Relaxed structures from a DFT study of one Na atom on free-standing pristine monolayer 1H-MoS2

They can include metastable forms and reference structures, such as a clean host or a free molecule. Learned potentials proposed many of the starting structures, and made any amorphous part.

A slab (Mo27NaS54, net moment 1 μB), relaxed in r2SCAN+rVV10:
82
Lattice="14.2758 8.2421 0 -14.2758 8.2421 0 0 0 17" pbc="T T F"
S -3.179 3.665 5.93
S -0.002 3.667 5.94
S 3.178 3.663 5.929
S 6.347 3.663 5.927
S -7.933 6.409 5.926
S -4.764 6.41 5.927
S -1.591 6.409 5.927
S 1.59 6.41 5.927
S 4.76 6.411 5.926
S 7.931 6.409 5.926
S -12.686 9.154 5.94
S -9.516 9.159 5.927
S -6.346 9.155 5.924
S -3.173 9.156 5.924
S -0.002 9.155 5.925
S 3.172 9.155 5.923
S 6.345 9.157 5.924
S 9.513 9.159 5.928
S 12.684 9.153 5.941
S -4.76 11.903 5.924
S -1.587 11.899 5.927
S 1.586 11.899 5.928
S 4.756 11.903 5.925
S 7.927 11.904 5.928
S -3.172 14.646 5.927
S -0.002 14.643 5.93
S 3.171 14.646 5.929
Mo -0.001 1.831 7.485
Mo -4.765 4.58 7.485
Mo -1.602 4.585 7.485
Mo 1.599 4.584 7.484
Mo 4.763 4.581 7.484
Mo -9.517 7.325 7.481
Mo -6.348 7.326 7.479
Mo -3.176 7.327 7.48
Mo -0.002 7.324 7.481
Mo 3.175 7.327 7.48
Mo 6.346 7.327 7.48
Mo 9.517 7.323 7.481
Mo -11.09 10.08 7.485
Mo -7.928 10.072 7.48
Mo -4.76 10.071 7.478
Mo -1.588 10.068 7.48
Mo 1.586 10.068 7.48
Mo 4.758 10.071 7.479
Mo 7.926 10.072 7.481
Mo 11.088 10.081 7.485
Mo -6.343 12.82 7.48
Mo -3.175 12.814 7.48
Mo -0.001 12.812 7.485
Mo 3.173 12.814 7.482
Mo 6.341 12.819 7.48
Mo -1.587 15.55 7.486
Mo 1.584 15.55 7.485
S -3.183 3.667 9.04
S -0.002 3.684 9.03
S 3.181 3.666 9.04
S -7.931 6.409 9.034
S -4.765 6.415 9.035
S -1.593 6.417 9.035
S 1.592 6.417 9.034
S 4.761 6.415 9.035
S 7.93 6.408 9.034
S -12.67 9.146 9.03
S 12.67 9.144 9.029
S -9.508 9.157 9.036
S -6.344 9.156 9.033
S -3.174 9.158 9.034
S -0.002 9.156 9.034
S 3.173 9.156 9.034
S 6.343 9.157 9.035
S 9.505 9.156 9.035
S -7.925 11.905 9.035
S -4.761 11.901 9.034
S -1.59 11.895 9.036
S 1.589 11.896 9.036
S 4.758 11.901 9.035
S 7.923 11.903 9.035
S -3.178 14.641 9.035
S -0.002 14.639 9.041
S 3.176 14.641 9.035
Na -0.001 1.828 11.077

A slab (Mo27NaS54, net moment 1 μB), relaxed in r2SCAN+rVV10:
82
Lattice="14.2758 8.2421 0 -14.2758 8.2421 0 0 0 17" pbc="T T F"
S -3.179 3.644 5.927
S -0.008 3.641 5.936
S 3.178 3.645 5.936
S -7.935 6.389 5.922
S -4.764 6.388 5.923
S -1.592 6.39 5.926
S 1.584 6.39 5.927
S 4.764 6.389 5.924
S 7.936 6.392 5.922
S -12.694 9.13 5.935
S -9.518 9.134 5.925
S -6.346 9.138 5.922
S -3.177 9.136 5.922
S -0.003 9.132 5.922
S 3.174 9.134 5.923
S 6.345 9.138 5.921
S 9.518 9.137 5.924
S 12.688 9.136 5.927
S -7.928 11.889 5.924
S -4.757 11.884 5.921
S -1.587 11.88 5.921
S 1.583 11.878 5.921
S 4.757 11.88 5.921
S 7.929 11.885 5.922
S -3.172 14.631 5.924
S -0.002 14.622 5.926
S 3.171 14.624 5.924
Mo -0.009 1.804 7.483
Mo -4.766 4.559 7.479
Mo -1.602 4.566 7.485
Mo 1.584 4.565 7.481
Mo 4.774 4.566 7.483
Mo -9.519 7.3 7.478
Mo -6.349 7.305 7.476
Mo -3.179 7.307 7.478
Mo -0.004 7.305 7.479
Mo 3.176 7.304 7.479
Mo 6.349 7.308 7.478
Mo 9.519 7.306 7.478
Mo -11.098 10.046 7.48
Mo 1.584 10.048 7.476
Mo -7.929 10.056 7.478
Mo -4.76 10.053 7.476
Mo -1.589 10.05 7.476
Mo 4.759 10.051 7.476
Mo 7.93 10.054 7.477
Mo 11.101 10.052 7.482
Mo -6.34 12.802 7.477
Mo -3.171 12.798 7.476
Mo -0.002 12.791 7.477
Mo 3.171 12.792 7.477
Mo 6.342 12.798 7.476
Mo -1.588 15.544 7.481
Mo 1.586 15.528 7.482
S -3.188 3.644 9.035
S -0.016 3.647 9.03
S 3.188 3.65 9.026
S -7.934 6.387 9.03
S -4.766 6.39 9.032
S -1.595 6.399 9.035
S 1.584 6.397 9.033
S 4.767 6.398 9.033
S 7.936 6.392 9.032
S -12.692 9.118 9.028
S -9.511 9.13 9.031
S -6.343 9.138 9.03
S -3.177 9.139 9.031
S -0.003 9.136 9.031
S 3.174 9.137 9.03
S 6.345 9.14 9.031
S 9.513 9.135 9.032
S 12.682 9.132 9.036
S -7.919 11.887 9.033
S -4.756 11.883 9.03
S -1.588 11.879 9.031
S 1.584 11.876 9.031
S 4.758 11.879 9.03
S 7.926 11.885 9.032
S -3.175 14.628 9.032
S -0.005 14.615 9.033
S 3.177 14.618 9.032
Na 1.596 2.729 11.079

A slab (Mo27NaS54, net moment 1 μB), relaxed in r2SCAN+rVV10:
82
Lattice="14.2758 8.2421 0 -14.2758 8.2421 0 0 0 17" pbc="T T F"
S 1.581 0.915 5.933
S -3.189 3.661 5.924
S -0.01 3.659 5.924
S 3.169 3.661 5.924
S 6.338 3.661 5.921
S -7.943 6.408 5.921
S -4.771 6.406 5.92
S -1.596 6.404 5.922
S 1.577 6.404 5.922
S 4.751 6.406 5.92
S 7.923 6.409 5.921
S 11.091 6.405 5.925
S -0.01 9.147 5.921
S -9.522 9.155 5.924
S -6.352 9.155 5.92
S -3.183 9.151 5.92
S 3.163 9.151 5.92
S 6.332 9.155 5.92
S 9.502 9.155 5.924
S 12.675 9.158 5.933
S -4.766 11.899 5.922
S -1.594 11.894 5.923
S 1.574 11.894 5.923
S 4.746 11.899 5.922
S 7.918 11.904 5.921
S -0.01 14.639 5.934
S 3.165 14.647 5.925
Mo -0.01 1.836 7.48
Mo 3.178 1.834 7.482
Mo -4.774 4.578 7.477
Mo -1.598 4.575 7.478
Mo 1.578 4.576 7.478
Mo 4.754 4.578 7.477
Mo 7.923 4.576 7.476
Mo -9.524 7.323 7.478
Mo -6.355 7.323 7.475
Mo -3.184 7.32 7.475
Mo -0.01 7.318 7.476
Mo 3.164 7.32 7.475
Mo 6.335 7.323 7.475
Mo 9.504 7.324 7.478
Mo 12.671 7.318 7.479
Mo -7.935 10.072 7.477
Mo -4.767 10.068 7.475
Mo -1.597 10.062 7.477
Mo 1.577 10.062 7.477
Mo 4.747 10.068 7.475
Mo 7.915 10.072 7.477
Mo 11.078 10.077 7.482
Mo -3.18 12.811 7.478
Mo -0.01 12.797 7.482
Mo 3.16 12.812 7.478
Mo 6.333 12.819 7.476
Mo 1.585 15.56 7.479
S 1.59 0.92 9.027
S -3.192 3.669 9.032
S -0.01 3.665 9.033
S 3.172 3.669 9.032
S 6.34 3.662 9.03
S -7.939 6.407 9.03
S -4.771 6.408 9.03
S -1.597 6.408 9.03
S 1.577 6.408 9.03
S 4.751 6.408 9.03
S 7.92 6.408 9.03
S 11.085 6.402 9.032
S -3.185 9.149 9.03
S -0.01 9.145 9.03
S 3.165 9.149 9.03
S -9.513 9.154 9.032
S -6.35 9.154 9.03
S 6.33 9.154 9.029
S 9.493 9.154 9.032
S 12.666 9.163 9.027
S -4.768 11.897 9.029
S -1.599 11.887 9.033
S 1.579 11.887 9.033
S 4.749 11.897 9.029
S 7.916 11.905 9.03
S -0.01 14.629 9.025
S 3.171 14.644 9.032
Na -0.011 16.474 11.08
